Relaxed structures: Fm-3m K2Pt(110) on P3221 SiO2(10-10)

2 cells of K2Pt(110) on 3 of SiO2(10-10), with [1-10] along [0001]; the film is strained by +1.6% and −2.5% in the plane and +0.4% along its normal. The learned potential PET-MAD placed the film on the substrate, for up to three pairs of terminations. DFT then relaxed up to 6 Å on each side of the interface, with the rest of the substrate held and the rest of the film rigid, and the same atoms of each slab alone.

The interface (36 K, 90 O, 18 Pt and 45 Si atoms), relaxed in r2SCAN+rVV10:
189
Lattice="0 5.3827 0 -14.622 0 0 0 0 56" pbc="T T F"
O -13.638 3.945 6.716
O -8.764 3.945 6.716
O -3.89 3.945 6.716
O -11.87 0.761 6.954
O -6.996 0.761 6.954
O -2.122 0.761 6.954
Si -13.154 5.165 7.505
Si -8.28 5.165 7.505
Si -3.406 5.165 7.505
Si -10.784 1.584 7.723
Si -5.91 1.584 7.723
Si -1.036 1.584 7.723
O -14.216 1.032 7.811
O -9.342 1.032 7.811
O -4.468 1.032 7.811
O -11.064 2.802 8.667
O -6.19 2.802 8.667
O -1.316 2.802 8.667
O -12.652 4.863 9.069
O -7.778 4.863 9.069
O -2.904 4.863 9.069
Si -11.986 3.586 9.765
Si -7.112 3.586 9.765
Si -2.238 3.586 9.765
O -12.996 2.469 10.339
O -8.122 2.469 10.339
O -3.248 2.469 10.339
O -11.05 4.16 10.951
O -6.176 4.16 10.951
O -1.302 4.16 10.951
O -10.09 1.18 11.474
O -5.216 1.18 11.474
O -0.342 1.18 11.474
Si -13.493 1.802 11.719
Si -8.619 1.802 11.719
Si -3.745 1.802 11.719
Si -11.053 0 12.02
Si -6.179 0 12.02
Si -1.305 0 12.02
O -12.53 0.604 12.246
O -7.656 0.604 12.246
O -2.782 0.604 12.246
O -13.515 2.984 12.814
O -8.641 2.984 12.814
O -3.767 2.984 12.814
O -10.51 4.779 13.412
O -5.636 4.779 13.412
O -0.762 4.779 13.412
Si -14.449 3.588 13.98
Si -9.575 3.588 13.98
Si -4.701 3.588 13.98
O -10.51 2.398 14.549
O -5.636 2.398 14.549
O -0.762 2.398 14.549
O -13.515 4.193 15.147
O -8.641 4.193 15.147
O -3.767 4.193 15.147
O -12.53 1.19 15.715
O -7.656 1.19 15.715
O -2.782 1.19 15.715
Si -11.053 1.794 15.941
Si -6.179 1.794 15.941
Si -1.305 1.794 15.941
Si -13.49 0 16.241
Si -8.616 0 16.241
Si -3.742 0 16.241
O -10.093 0.604 16.467
O -5.219 0.604 16.467
O -0.345 0.604 16.467
O -11.078 2.984 17.035
O -6.204 2.984 17.035
O -1.33 2.984 17.035
O -12.947 4.779 17.633
O -8.073 4.779 17.633
O -3.199 4.779 17.633
Si -12.012 3.588 18.201
Si -7.138 3.588 18.201
Si -2.264 3.588 18.201
O -12.947 2.398 18.77
O -8.073 2.398 18.77
O -3.199 2.398 18.77
O -11.078 4.193 19.368
O -6.204 4.193 19.368
O -1.33 4.193 19.368
O -10.093 1.19 19.936
O -5.219 1.19 19.936
O -0.345 1.19 19.936
Si -13.49 1.794 20.162
Si -8.616 1.794 20.162
Si -3.742 1.794 20.162
Si -11.053 0 20.462
Si -6.179 0 20.462
Si -1.305 0 20.462
O -12.53 0.604 20.688
O -7.656 0.604 20.688
O -2.782 0.604 20.688
O -13.515 2.984 21.256
O -8.641 2.984 21.256
O -3.767 2.984 21.256
O -0.678 4.845 21.843
O -10.437 4.852 21.841
O -5.62 4.744 21.85
Si -4.737 3.521 22.447
Si -14.434 3.61 22.402
Si -9.5 3.683 22.431
O -0.855 2.524 22.957
O -5.645 2.341 23.076
O -10.492 2.628 23.109
O -2.483 0.676 23.595
O -13.475 4.074 23.595
O -8.544 4.276 23.573
O -12.271 0.939 23.663
O -3.885 3.967 23.747
Si -1.297 1.586 24.168
Si -11.081 1.794 24.33
O -7.301 0.978 24.355
Si -13.257 -0.001 24.5
Si -5.94 1.78 24.579
Si -3.425 5.233 24.611
O -0.039 0.76 24.774
Si -8.474 5.365 24.766
O -9.886 0.817 24.887
O -4.699 0.777 25.054
O -1.991 2.304 25.44
O -11.777 2.628 25.537
O -6.155 2.887 25.744
O -2.463 4.786 25.875
O -12.552 5.045 25.936
O -14.487 3.544 26.118
O -8.161 4.662 26.177
Si -1.494 3.519 26.409
Si -12.82 3.497 26.561
Si -7.153 3.552 26.985
K -10.274 0.854 27.415
K -4.122 1.878 27.471
O -8.186 2.49 27.593
K -0.134 0.871 27.652
O -1.761 3.219 27.923
Pt -12.359 2.729 28.596
Pt -5.797 4.524 28.578
K -9.445 3.877 29.599
K -7.3 1.492 29.667
K -2.233 3.57 30.277
Pt -4.312 0.675 30.43
Pt -11.287 1.431 30.591
K -12.949 4.151 31.054
K -5.384 3.524 31.462
K -13.465 1.026 33.224
K -9.807 1.026 33.224
K -6.154 1.026 33.224
K -2.496 1.026 33.224
Pt -7.98 3.717 33.225
Pt -0.669 3.717 33.225
Pt -11.636 1.026 35.884
Pt -4.324 1.026 35.884
K -13.462 3.717 35.884
K -9.809 3.717 35.884
K -6.151 3.717 35.884
K -2.498 3.717 35.884
K -13.465 1.026 38.543
K -9.807 1.026 38.543
K -6.154 1.026 38.543
K -2.496 1.026 38.543
Pt -7.98 3.717 38.544
Pt -0.669 3.717 38.544
Pt -11.636 1.026 41.203
Pt -4.324 1.026 41.203
K -13.462 3.717 41.202
K -9.809 3.717 41.202
K -6.151 3.717 41.202
K -2.498 3.717 41.202
K -13.465 1.026 43.862
K -9.807 1.026 43.862
K -6.154 1.026 43.862
K -2.496 1.026 43.862
Pt -7.98 3.717 43.862
Pt -0.669 3.717 43.862
K -13.449 3.72 46.484
K -9.819 3.72 46.481
K -6.138 3.72 46.484
K -2.508 3.72 46.481
Pt -11.639 1.028 46.583
Pt -4.328 1.028 46.583
Pt -7.984 3.719 49.029
Pt -0.673 3.719 49.029
K -13.559 1.03 49.159
K -9.71 1.03 49.16
K -6.248 1.03 49.159
K -2.399 1.03 49.16

The strained slab of Fm-3m K2Pt(110) alone (36 K and 18 Pt atoms), relaxed in r2SCAN+rVV10:
54
Lattice="0 5.3827 0 -14.622 0 0 0 0 34.56" pbc="T T F"
K -11.376 0.85 6.664
K -7.528 0.851 6.664
K -4.065 0.85 6.664
K -0.217 0.851 6.664
Pt -13.111 3.541 6.795
Pt -5.8 3.541 6.795
Pt -9.458 0.848 9.24
Pt -2.147 0.848 9.24
K -11.268 3.539 9.339
K -7.638 3.54 9.341
K -3.957 3.539 9.339
K -0.327 3.54 9.341
K -11.285 0.846 11.961
K -7.627 0.846 11.961
K -3.974 0.846 11.961
K -0.316 0.846 11.961
Pt -13.111 3.537 11.961
Pt -5.8 3.537 11.961
Pt -9.455 0.846 14.621
Pt -2.144 0.846 14.621
K -11.282 3.537 14.62
K -7.629 3.537 14.62
K -3.971 3.537 14.62
K -0.318 3.537 14.62
K -11.285 0.846 17.279
K -7.627 0.846 17.279
K -3.974 0.846 17.279
K -0.316 0.846 17.279
Pt -13.111 3.537 17.28
Pt -5.8 3.537 17.28
Pt -9.455 0.846 19.939
Pt -2.144 0.846 19.939
K -11.282 3.537 19.939
K -7.629 3.537 19.939
K -3.971 3.537 19.939
K -0.318 3.537 19.939
K -11.285 0.846 22.598
K -7.627 0.846 22.598
K -3.974 0.846 22.598
K -0.316 0.846 22.598
Pt -13.111 3.537 22.599
Pt -5.8 3.537 22.599
K -11.269 3.539 25.221
K -7.639 3.54 25.217
K -3.958 3.539 25.221
K -0.328 3.54 25.217
Pt -9.459 0.848 25.32
Pt -2.148 0.848 25.32
Pt -13.115 3.539 27.765
Pt -5.804 3.539 27.765
K -11.378 0.85 27.895
K -7.53 0.85 27.896
K -4.067 0.85 27.895
K -0.219 0.85 27.896

The interface (36 K, 90 O, 18 Pt and 45 Si atoms), relaxed in r2SCAN+rVV10:
189
Lattice="0 5.3827 0 -14.622 0 0 0 0 57.6" pbc="T T F"
O -10.149 4.505 7.039
O -5.275 4.505 7.039
O -0.401 4.505 7.039
Si -9.779 3.753 8.29
Si -4.905 3.753 8.29
Si -0.031 3.753 8.29
O -10.487 2.419 8.832
O -5.613 2.419 8.832
O -0.739 2.419 8.832
O -13.547 4.196 9.386
O -8.673 4.196 9.386
O -3.799 4.196 9.386
O -12.494 1.178 9.976
O -7.62 1.178 9.976
O -2.746 1.178 9.976
Si -11.027 1.794 10.222
Si -6.153 1.794 10.222
Si -1.279 1.794 10.222
Si -13.462 5.38 10.498
Si -8.588 5.38 10.498
Si -3.714 5.38 10.498
O -10.067 0.599 10.728
O -5.193 0.599 10.728
O -0.319 0.599 10.728
O -11.06 2.972 11.324
O -6.186 2.972 11.324
O -1.312 2.972 11.324
O -12.926 4.76 11.881
O -8.052 4.76 11.881
O -3.178 4.76 11.881
Si -12.003 3.579 12.484
Si -7.129 3.579 12.484
Si -2.255 3.579 12.484
O -12.946 2.396 13.049
O -8.072 2.396 13.049
O -3.198 2.396 13.049
O -11.078 4.193 13.649
O -6.204 4.193 13.649
O -1.33 4.193 13.649
O -10.093 1.19 14.218
O -5.219 1.19 14.218
O -0.345 1.19 14.218
Si -13.49 1.794 14.443
Si -8.616 1.794 14.443
Si -3.742 1.794 14.443
Si -11.053 0 14.744
Si -6.179 0 14.744
Si -1.305 0 14.744
O -12.53 0.604 14.969
O -7.656 0.604 14.969
O -2.782 0.604 14.969
O -13.515 2.984 15.538
O -8.641 2.984 15.538
O -3.767 2.984 15.538
O -10.51 4.779 16.136
O -5.636 4.779 16.136
O -0.762 4.779 16.136
Si -14.449 3.588 16.704
Si -9.575 3.588 16.704
Si -4.701 3.588 16.704
O -10.51 2.398 17.272
O -5.636 2.398 17.272
O -0.762 2.398 17.272
O -13.515 4.193 17.87
O -8.641 4.193 17.87
O -3.767 4.193 17.87
O -12.53 1.19 18.439
O -7.656 1.19 18.439
O -2.782 1.19 18.439
Si -11.053 1.794 18.664
Si -6.179 1.794 18.664
Si -1.305 1.794 18.664
Si -13.49 0 18.965
Si -8.616 0 18.965
Si -3.742 0 18.965
O -10.093 0.604 19.19
O -5.219 0.604 19.19
O -0.345 0.604 19.19
O -11.078 2.984 19.759
O -6.204 2.984 19.759
O -1.33 2.984 19.759
O -12.947 4.779 20.357
O -8.073 4.779 20.357
O -3.199 4.779 20.357
Si -12.012 3.588 20.925
Si -7.138 3.588 20.925
Si -2.264 3.588 20.925
O -12.947 2.398 21.493
O -8.073 2.398 21.493
O -3.199 2.398 21.493
O -11.078 4.193 22.091
O -6.204 4.193 22.091
O -1.33 4.193 22.091
O -10.093 1.19 22.66
O -5.219 1.19 22.66
O -0.345 1.19 22.66
Si -13.49 1.794 22.885
Si -8.616 1.794 22.885
Si -3.742 1.794 22.885
Si -6.185 0.024 23.157
Si -1.286 0.007 23.172
Si -11.054 5.381 23.191
O -12.533 0.593 23.365
O -7.647 0.588 23.404
O -2.792 0.594 23.36
O -3.899 3.013 23.918
O -8.691 2.94 24.015
O -13.628 2.898 24.083
O -0.715 4.819 24.535
O -10.511 4.752 24.556
O -5.494 4.905 24.656
Si -4.868 3.326 25.131
Si -9.758 3.448 25.156
Si -0.012 3.521 25.212
O -10.827 2.302 25.514
O -6.03 2.309 25.488
O -1.234 2.526 25.566
O -3.41 1.194 25.91
Si -4.588 0.176 26.139
O -8.872 3.944 26.42
O -4.089 4.03 26.358
O -12.977 1.076 26.47
O -8.112 1.109 26.498
O -13.911 4.033 26.58
Si -2.011 1.716 26.752
Si -11.494 1.683 26.901
O -1.057 0.42 26.994
Si -6.73 1.801 26.989
O -5.654 0.537 27.245
Si -14.079 0.157 27.265
O -10.515 0.385 27.281
Si -8.946 5.319 27.32
O -2.495 2.409 28.06
O -11.494 2.659 28.116
O -6.681 2.833 28.136
K -4.503 3.709 29.029
K -9.208 2.45 29.244
Pt -8.019 5.087 29.335
Pt -13.879 0.728 29.423
K -0.836 3.454 29.535
K -11.374 4.603 29.511
K -5.58 0.982 31.896
K -1.888 0.868 31.992
Pt -3.642 3.622 32.117
K -9.232 0.595 32.315
Pt -10.941 3.271 32.306
K -12.708 0.659 32.351
Pt -14.605 0.772 34.795
Pt -7.294 0.772 34.795
K -12.779 3.464 34.795
K -9.121 3.464 34.795
K -5.468 3.464 34.795
K -1.81 3.464 34.795
K -12.777 0.772 37.454
K -9.124 0.772 37.454
K -5.465 0.772 37.454
K -1.813 0.772 37.454
Pt -10.95 3.464 37.455
Pt -3.639 3.464 37.455
Pt -14.605 0.772 40.114
Pt -7.294 0.772 40.114
K -12.779 3.464 40.113
K -9.121 3.464 40.113
K -5.468 3.464 40.113
K -1.81 3.464 40.113
K -12.777 0.772 42.773
K -9.124 0.772 42.773
K -5.465 0.772 42.773
K -1.813 0.772 42.773
Pt -10.95 3.464 42.773
Pt -3.639 3.464 42.773
Pt -14.605 0.772 45.432
Pt -7.294 0.772 45.432
K -12.779 3.464 45.432
K -9.121 3.464 45.432
K -5.468 3.464 45.432
K -1.81 3.464 45.432
K -12.764 0.775 48.055
K -9.133 0.775 48.051
K -5.453 0.775 48.055
K -1.822 0.775 48.051
Pt -10.953 3.466 48.154
Pt -3.642 3.466 48.154
Pt -14.609 0.775 50.599
Pt -7.298 0.775 50.599
K -12.873 3.469 50.729
K -9.024 3.469 50.73
K -5.562 3.469 50.729
K -1.713 3.469 50.73
